Relaxed structures from a DFT study of an O vacancy near the interface of Hf0.5Zr0.5O2/SiO2 on Si(001)

They can include metastable forms and reference structures, such as a clean host or a free molecule. Learned potentials proposed many of the starting structures, and made any amorphous part.

A reaction's end (H6Hf17O129Si122Zr16, charge +2), relaxed in HSE06:
290
Lattice="10.8885 0 0 0 10.8885 0 1.0861 -0.355 38.0228" pbc="T T T"
O 2.878 2.722 0.116
O 8.343 8.104 0.185
Si 4.047 3.849 0.301
Si 9.473 9.267 0.296
Si 1.62 1.728 0.416
Si 2.019 7.059 0.409
Si 4.118 9.387 0.44
Si 7.221 6.972 0.502
Si 7.522 1.8 0.601
Si 9.188 3.567 0.631
Si 2.839 0.05 1.628
Si 0.252 8.146 1.569
Si 8.485 0.01 1.734
Si 5.679 2.775 1.673
Si 3.038 5.454 1.732
Si 8.317 5.382 1.807
Si 5.647 8.185 1.751
Si 0.121 2.752 1.852
Si 4.278 1.372 2.993
Si 9.792 6.786 3.012
Si 1.541 9.53 3.015
Si 1.57 4.146 3.08
Si 4.358 6.792 3.137
Si 7.041 9.559 3.063
Si 9.799 1.286 3.199
Si 6.936 4.1 3.169
Si 5.635 0.015 4.394
Si 2.935 2.729 4.39
Si 8.36 2.697 4.441
Si 0.22 5.476 4.448
Si 2.923 8.178 4.391
Si 8.411 8.154 4.382
Si 5.652 5.455 4.548
Si 0.263 10.827 4.507
Si 1.613 1.36 5.8
Si 6.99 1.352 5.784
Si 4.259 4.068 5.814
Si 9.739 4.078 5.781
Si 1.576 6.833 5.786
Si 7.065 6.824 5.816
Si 4.291 9.53 5.771
Si 9.741 9.484 5.806
Si 8.365 -0.017 7.118
Si 0.217 2.713 7.139
Si 5.645 2.712 7.146
Si 2.911 5.457 7.14
Si 5.665 8.176 7.144
Si 2.956 0.001 7.168
Si 8.398 5.433 7.171
Si 0.212 8.143 7.17
Si 9.72 1.343 8.48
Si 4.319 1.362 8.53
Si 1.564 4.097 8.498
Si 7.008 4.063 8.507
Si 4.295 6.792 8.494
Si 9.752 6.788 8.543
Si 1.574 9.512 8.508
Si 7.029 9.534 8.508
Si 11.059 -0.036 9.835
Si 2.954 2.763 9.841
Si 5.693 0.006 9.877
Si 8.355 2.683 9.861
Si 5.644 5.423 9.858
Si 11.1 5.419 9.893
Si 2.951 8.157 9.863
Si 8.371 8.162 9.873
Si 1.562 1.362 11.086
Si 9.697 4.052 11.211
Si 1.587 6.793 11.225
Si 6.987 6.796 11.204
Si 4.349 9.514 11.203
Si 7.027 1.34 11.294
Si 4.315 4.082 11.275
Si 9.708 9.519 11.265
Si 2.96 0.06 12.411
Si 11.078 2.634 12.47
Si 8.325 5.434 12.552
Si 2.966 5.486 12.616
Si 11.103 8.147 12.572
Si 5.682 8.152 12.619
Si 8.332 -0.059 12.695
Si 5.671 2.707 12.662
Si 1.552 4.02 13.765
Si 1.661 9.571 13.753
Si 4.279 1.283 13.936
Si 9.78 1.296 13.949
Si 9.712 6.78 13.902
Si 7.001 4.114 14.023
Si 4.267 6.888 14.042
Si 6.996 9.453 14.134
Si 2.634 2.464 15.109
Si 10.914 5.168 15.066
Si 0.555 0.143 15.175
Si 8.714 2.966 15.172
Si 3.296 8.736 15.196
Si 5.098 10.366 15.227
Si 5.845 5.748 15.34
Si 8.219 7.812 15.416
O 1.552 1.354 15.611
O 9.826 4.073 15.702
O 7.05 6.745 15.825
H 0.77 5.825 16.166
O 8.116 2.224 16.513
O 3.065 3.141 16.537
H 5.372 -0.109 16.635
O 11.258 10.237 16.617
O 2.527 8.59 16.685
O 5.079 5.373 16.75
O 8.956 8.107 16.885
Si 1.358 9.328 17.53
Si 7.823 2.739 17.998
Si 2.523 3.327 18.034
O 6.449 3.578 18.006
O 1.036 4.023 18.063
O 10.006 5.938 18.051
Si 9.811 7.54 18.123
Si 5.25 4.643 18.163
O 11.256 8.252 18.254
O 9.187 3.484 18.516
Si 10.466 4.493 18.609
O 3.786 4.138 18.702
O 2.104 10.189 18.708
O 2.35 1.938 18.838
O 7.439 1.514 18.963
O 5.841 5.604 19.35
O 8.997 7.833 19.553
Si 2.017 0.607 19.653
O 6.338 10.152 19.934
Si 7.363 0.508 20.181
O 11.352 0.65 20.192
O 10.691 4.668 20.222
O 8.871 -0.107 20.276
Si 6.302 5.311 20.862
O 2.923 0.559 20.997
Si 10.239 -0.063 21.068
H 9.741 2.645 21.097
Si 9.142 8.172 21.101
O 7.794 4.777 21.215
Hf 5.851 8.868 21.305
O 10.431 9.172 21.366
O 5.241 4.263 21.539
O 6.286 6.799 21.541
O 7.121 1.195 21.622
H 9.176 2.53 21.595
Zr 9.724 4.827 21.839
O 3.156 5.808 21.788
O 7.833 8.728 21.935
O 4.016 8.316 21.969
O 9.417 6.855 22.051
O 2.822 3.19 22.319
Si 3.85 4.436 22.303
O 1.415 7.717 22.317
Si 2.91 7.242 22.48
O 10.344 0.341 22.623
O 5.359 10.321 22.616
Hf 3.055 1.11 22.879
O 11.238 4.804 23.193
Zr 11.5 9.27 23.35
Zr 7.568 6.772 23.373
O 2.405 10.016 23.362
Hf 6.58 0.903 23.514
O 4.888 1.973 23.569
O 1.35 1.834 23.697
O 6.473 5.136 23.848
O 8.509 2.146 23.942
O 3.826 4.654 23.951
O 8.853 5.051 23.955
O 3.321 7.277 24.129
O 5.874 7.702 24.11
Zr 4.397 9.267 24.177
Hf 1.796 3.847 24.256
Hf 10.372 1.492 24.484
O 8.751 7.527 24.836
O 11.464 7.856 24.814
Zr 10.435 6.054 24.895
O 6.173 10.251 24.91
O 3.642 0.393 25.032
Zr 7.516 3.718 25.03
O 10.758 10.483 24.954
Hf 5.046 5.987 25.051
O 11.025 3.215 25.432
O 6.633 1.768 25.466
O 1.435 5.535 25.494
Zr 4.58 2.254 25.706
O 2.722 2.986 25.913
O 5.602 4.071 25.953
Hf 2.2 7.363 26.127
O 3.734 8.855 26.091
O 6.746 6.301 26.356
O 8.52 9.831 26.466
O 3.805 6.105 26.595
Zr 6.737 -0.225 26.803
O 9.847 1.414 26.842
O 9.844 6.081 26.756
O 1.412 0.806 26.921
O 8.037 3.803 26.915
Hf 8.296 7.683 26.852
O 1.347 9.152 26.977
Hf 10.45 10.274 26.97
Zr 2.989 10.544 26.978
O 4.736 0.935 27.311
Hf 1.025 2.748 27.309
O 6.537 8.816 27.613
O 9.997 8.275 27.91
Zr 6.562 4.975 27.952
O 7.271 1.169 28.183
O 1.981 6.947 28.16
O 10.401 3.894 28.254
Hf 8.891 2.453 28.363
O 2.339 3.825 28.378
O 4.982 3.736 28.516
Zr 3.438 5.541 28.608
O 8.07 6.279 28.606
Hf 9.955 5.796 28.87
O 5.286 6.443 28.924
O 2.787 9.806 28.964
O 10.677 10.457 28.987
Zr 0.874 8.572 29.08
Zr 5.649 1.947 29.266
O 0.981 1.944 29.398
O 7.397 3.501 29.411
Hf 5.831 8.382 29.486
O 5.457 10.519 29.655
O 3.79 1.562 29.919
O 11.008 6.996 30.09
O 9.305 1.894 30.262
Hf 2.417 3.021 30.299
O 2.919 5.135 30.451
O 7.448 8.275 30.45
Hf 3.681 10.423 30.597
Zr 10.944 0.568 30.705
O 9.626 4.688 30.793
O 4.461 8.534 30.954
O 0.918 9.387 30.981
O 5.899 2.566 31.289
Zr 7.982 3.287 31.465
O 2.034 0.905 31.65
O 1.105 3.699 31.743
Si 10.64 4.529 32.044
Si 7.77 8.45 32.026
O 3.571 3.422 32.123
O 7.119 4.977 32.126
O 2.452 7.256 32.34
O 9.226 7.88 32.274
Hf 11.207 7.921 32.286
O 9.925 0.179 32.372
O 7.527 9.996 32.39
Si 4.896 2.643 32.589
Zr 2.585 5.225 32.591
O 7.851 1.746 32.655
O 11.291 5.861 32.653
O 3.263 9.885 32.75
O 6.556 7.632 32.821
O 4.33 1.146 32.903
Si 8.446 0.296 33.018
O 4.785 5.999 33.024
Si 2.813 0.523 33.061
O 9.804 3.64 33.136
Hf 4.108 8 33.066
Si 6.437 5.981 33.17
O 5.481 3.347 33.925
O 11.205 8.78 34.033
O 1.974 0.827 34.359
O 2.477 5.273 34.514
O 8.283 0.123 34.623
O 7.247 5.871 34.567
Si 10.025 3.471 34.819
O 3.461 7.665 34.894
O 11.551 2.911 35.129
O 8.82 2.543 35.302
O 9.681 4.949 35.347
O 9.295 7.496 35.314
O 3.521 2.571 35.37
Si 1.996 1.981 35.523
Si 5.146 2.828 35.469
Si 10.772 8.189 35.479
O 6.234 1.606 35.582
Si 8.527 6.091 35.567
Si 2.482 6.521 35.558
Si 7.843 1.288 35.66
O 11.862 7.041 35.784
O 5.462 3.823 36.71
O 10.827 9.252 36.715
O 1.91 1.278 36.967
O 2.889 5.935 37.001
O 7.897 6.015 37.048
O 8.192 0.836 37.146
H 5.847 9.6 37.245
H 10.72 3.608 37.299
O 4.115 7.905 37.982
